Relaxed structures: P-4m2 Si3Ge(112) [diamond structure (110)] on P-4m2 CdZnTe2(100) [zincblende (110)]

2 cells of Si3Ge(112) on 3 of CdZnTe2(100), with [11-1] along [011]; the film is strained by +0.9% and −0.9% in the plane and +0.1% along its normal. The learned potential PET-MAD placed the film on the substrate, for up to three pairs of terminations. DFT then relaxed up to 6 Å on each side of the interface, with the rest of the substrate held and the rest of the film rigid, and the same atoms of each slab alone.

The strained slab of P-4m2 Si3Ge(112) [diamond structure (110)] alone (Ge24H8Si72), relaxed in r2SCAN+rVV10:
104
Lattice="4.4305 6.3806 0 -8.861 6.3806 0 0 0 38.4" pbc="T T F"
Ge -0.2 0.906 7.763
Ge -4.631 4.096 7.763
Si 2.196 4.04 8.026
Si -2.235 7.231 8.027
Si -2.568 4.982 8.609
Si -6.998 8.172 8.609
Si -0.222 8.226 8.641
Si -4.653 11.416 8.641
Si -0.952 1.564 10.042
Si -5.382 4.755 10.042
Si 1.186 4.846 10.001
Si -3.244 8.036 10.001
Ge -1.033 3.964 10.072
Ge -5.463 7.154 10.072
Si 1.247 7.197 10.099
Si -3.183 10.387 10.099
Si 0.089 0.812 12.015
Si -4.342 4.002 12.015
Ge 2.269 4.017 11.994
Ge -2.161 7.208 11.994
Si 0.094 8.018 12.012
Si -4.337 11.209 12.012
Si -2.138 4.801 12.051
Si -6.568 7.991 12.051
Si -0.994 1.631 13.949
Si -5.425 4.822 13.949
Si -1.023 3.999 13.962
Si 1.182 4.798 13.986
Si -5.454 7.189 13.962
Ge 1.2 7.196 13.973
Si -3.248 7.988 13.986
Ge -3.231 10.386 13.973
Ge 0.087 0.808 15.914
Ge -4.344 3.998 15.914
Si 2.294 3.991 15.903
Si -2.107 4.814 15.89
Si -2.136 7.182 15.903
Si -6.537 8.005 15.89
Si 0.07 7.981 15.927
Si -4.361 11.171 15.927
Si 1.211 4.807 17.831
Si 1.181 7.174 17.844
Si -3.22 7.997 17.831
Si -3.249 10.364 17.844
Si -1.043 1.593 17.868
Ge -1.026 3.991 17.855
Si -5.474 4.783 17.868
Ge -5.457 7.181 17.855
Si 0.069 0.786 19.785
Si -4.362 3.976 19.785
Ge 2.292 3.983 19.796
Si -2.156 4.775 19.809
Ge -2.139 7.174 19.796
Si -6.587 7.966 19.809
Si 0.098 7.99 19.772
Si -4.333 11.18 19.772
Si -1.015 1.601 21.713
Si -1.044 3.969 21.726
Si -5.445 4.792 21.713
Si -5.475 7.159 21.726
Ge 1.179 7.166 21.737
Ge -3.252 10.356 21.737
Si 1.162 4.768 21.75
Si -3.269 7.958 21.75
Ge 0.066 0.778 23.678
Ge -4.364 3.968 23.678
Si 2.273 3.961 23.667
Si -2.128 4.784 23.654
Si -2.157 7.152 23.667
Si -6.558 7.975 23.654
Si 0.049 7.951 23.691
Si -4.382 11.141 23.691
Si -1.059 1.569 25.63
Ge -1.036 3.97 25.613
Si -5.49 4.76 25.63
Si 1.198 4.796 25.585
Ge -5.466 7.16 25.613
Si 1.166 7.159 25.604
Si -3.233 7.986 25.585
Si -3.264 10.349 25.604
Si 0.066 0.775 27.533
Si -4.365 3.965 27.533
Si 0.089 7.986 27.526
Si -4.342 11.176 27.526
Ge 2.28 3.977 27.553
Si -2.166 4.768 27.561
Ge -2.15 7.167 27.553
Si -6.597 7.959 27.561
Si -1.01 1.603 29.445
Si -5.441 4.794 29.445
Si -1.046 3.951 29.451
Si 1.135 4.787 29.48
Si -5.476 7.141 29.451
Ge 1.196 7.163 29.464
Si -3.296 7.978 29.48
Ge -3.235 10.354 29.464
H -0.284 1.124 30.661
H -4.714 4.315 30.661
H 1.864 4.292 30.686
H -1.775 4.408 30.674
H -2.567 7.482 30.686
H -6.205 7.598 30.674
H 0.455 7.696 30.701
H -3.975 10.886 30.701

The interface (Cd15Ge24H8Si72Te30Zn15), relaxed in r2SCAN+rVV10:
164
Lattice="4.4305 6.3806 0 -8.861 6.3806 0 0 0 60.48" pbc="T T F"
Te -0.002 1.645 7.735
Te -4.432 8.025 7.735
Te -0.002 8.025 7.735
Zn -2.219 2.778 8.524
Zn -6.649 9.159 8.524
Zn -2.218 9.159 8.524
Cd 0.002 0.088 10.079
Cd -4.429 6.468 10.079
Cd 0.001 6.468 10.079
Te -2.216 4.718 10.249
Te 2.215 4.718 10.249
Te -2.216 11.098 10.249
Te 0 1.727 12.404
Zn -2.215 3.19 12.404
Zn 2.215 3.19 12.404
Te -4.431 8.108 12.404
Te 0 8.108 12.404
Zn -2.215 9.571 12.404
Cd 0 0 14.619
Te -2.215 4.653 14.619
Te 2.215 4.653 14.619
Cd -4.43 6.381 14.619
Cd 0 6.381 14.619
Te -2.215 11.034 14.619
Te 0 1.727 16.834
Zn -2.215 3.19 16.834
Zn 2.215 3.19 16.834
Te -4.431 8.108 16.834
Te 0 8.108 16.834
Zn -2.215 9.571 16.834
Cd 0 0 19.049
Te -2.215 4.653 19.049
Te 2.215 4.653 19.049
Cd -4.43 6.381 19.049
Cd 0 6.381 19.049
Te -2.215 11.034 19.049
Te 0 1.727 21.265
Zn -2.215 3.19 21.265
Zn 2.215 3.19 21.265
Te -4.431 8.108 21.265
Te 0 8.108 21.265
Zn -2.215 9.571 21.265
Cd 0.019 6.258 23.371
Te -2.209 11.088 23.41
Cd -0.012 0.015 23.511
Te -2.243 4.637 23.474
Cd -4.43 6.406 23.485
Te 2.248 4.607 23.564
Te 0.024 8.052 25.52
Zn -2.172 3.081 25.614
Te -4.356 8.185 25.635
Zn -2.109 9.578 25.566
Te 0.019 1.675 25.803
Zn -6.641 9.484 25.823
Te -6.614 4.887 27.542
Te -2.323 4.638 27.75
Cd -4.353 6.6 27.927
Cd -0.698 7.018 27.95
Cd 0.208 0.943 28.533
Te 2.322 4.322 28.477
Ge -1.888 1.405 30.063
Si -1.823 3.787 30.168
Si 0.284 7.02 30.228
Si -4.543 7.712 30.178
Si -4.656 10.039 30.24
Ge -2.48 11.084 30.192
Si 0.376 4.679 30.34
Si -6.805 7.106 30.298
Si -3.206 4.642 31.969
Si -3.287 7 32.038
Si -1.023 10.19 31.974
Ge -1.024 7.798 32.067
Si 3.369 7.072 32.2
Ge -5.472 11.04 32.245
Si 1.214 3.757 32.293
Si -7.714 7.79 32.304
Si -2.216 3.811 34.005
Si -2.069 10.981 34.013
Ge 0.012 4.655 34.12
Si -6.542 6.961 34.113
Si 0.039 7.047 34.081
Ge -4.313 7.798 34.058
Si 2.246 7.824 34.093
Si -4.283 10.199 34.114
Si 1.195 3.825 36.036
Ge -3.252 4.618 36.023
Si -3.235 7.016 36.036
Si 3.372 6.992 35.999
Ge -7.683 7.808 36.023
Si -1.029 7.815 36.012
Si -1.059 10.182 35.999
Si -5.46 11.005 36.012
Si 0.054 6.999 37.94
Si -4.376 10.19 37.94
Si -2.122 3.833 37.977
Si 0.084 4.632 37.953
Si -6.553 7.023 37.977
Si -4.347 7.822 37.953
Ge 2.291 7.815 37.964
Ge -2.139 11.006 37.964
Si 1.167 3.817 39.88
Si -3.234 4.639 39.894
Si -3.263 7.007 39.88
Si 3.421 7.031 39.918
Si -7.665 7.83 39.894
Ge -1.027 7.823 39.905
Si -1.009 10.221 39.918
Ge -5.457 11.013 39.905
Si -2.151 3.824 41.822
Ge 0.086 4.64 41.846
Si -6.581 7.014 41.822
Ge -4.344 7.83 41.846
Si 2.309 7.837 41.834
Si -2.121 11.028 41.834
Si 0.103 7.038 41.859
Si -4.327 10.229 41.859
Si 1.216 3.855 43.8
Ge -3.232 4.647 43.787
Si -3.214 7.046 43.8
Si 3.393 7.022 43.762
Ge -7.662 7.838 43.787
Si -1.008 7.845 43.776
Si -1.038 10.212 43.762
Si -5.439 11.035 43.776
Si -2.102 3.863 45.741
Si 0.104 4.662 45.717
Si 0.075 7.029 45.703
Si -6.532 7.053 45.741
Ge 2.312 7.845 45.728
Si -4.326 7.852 45.717
Si -4.355 10.22 45.703
Ge -2.119 11.036 45.728
Si 1.18 3.827 47.634
Si -3.25 7.018 47.634
Si -3.219 4.655 47.654
Si 3.437 7.054 47.68
Si -7.649 7.845 47.654
Ge -1.017 7.844 47.663
Si -0.993 10.244 47.68
Ge -5.447 11.034 47.663
Si -2.141 3.828 49.576
Ge 0.098 4.646 49.603
Si -6.572 7.018 49.576
Si 0.114 7.045 49.61
Ge -4.333 7.837 49.603
Si 2.312 7.848 49.582
Si -4.317 10.236 49.61
Si -2.118 11.039 49.582
Si 1.243 3.836 51.529
Ge -3.248 4.65 51.514
Si -3.188 7.026 51.529
Si 3.388 7.02 51.495
Ge -7.679 7.841 51.514
Si -1.007 7.863 51.5
Si -1.042 10.21 51.495
Si -5.438 11.053 51.5
H 0.514 4.331 52.735
H -0.278 7.405 52.724
H -3.916 7.522 52.735
H 2.662 7.499 52.711
H -4.708 10.596 52.724
H -1.769 10.689 52.711
H -2.508 4.117 52.751
H -6.938 7.308 52.751
